Relaxed crystal structures

CoV2Se4 (C2/m), relaxed in PBEsol:
{"group": "C2/m", "cell": {"a": 12.463, "b": 3.329, "c": 6.017, "beta": 116.22}, "sites": [["Co", "2a", 0, 0, 0], ["V", "4i", 0.2581, 0, 0.316], ["Se", "4i", 0.0998, 0, 0.4388], ["Se", "4i", 0.3639, 0, 0.0248]]}

V5Mn6Ga (Immm), relaxed in r2SCAN:
{"group": "Immm", "cell": {"a": 4.23, "b": 5.973, "c": 12.694}, "sites": [["V", "2a", 0, 0, 0], ["V", "4i", 0, 0, 0.3386], ["V", "4j", 0.5, 0, 0.1681], ["Mn", "4h", 0, 0.2577, 0.5], ["Mn", "8l", 0, 0.2473, 0.1683], ["Ga", "2d", 0.5, 0, 0.5]]}

V5Mn6Ga (Immm), no spin, relaxed in r2SCAN:
{"group": "Immm", "cell": {"a": 4.035, "b": 5.729, "c": 12.114}, "sites": [["V", "2a", 0, 0, 0], ["V", "4i", 0, 0, 0.3391], ["V", "4j", 0.5, 0, 0.1689], ["Mn", "4h", 0, 0.2619, 0.5], ["Mn", "8l", 0, 0.2459, 0.17], ["Ga", "2d", 0.5, 0, 0.5]]}
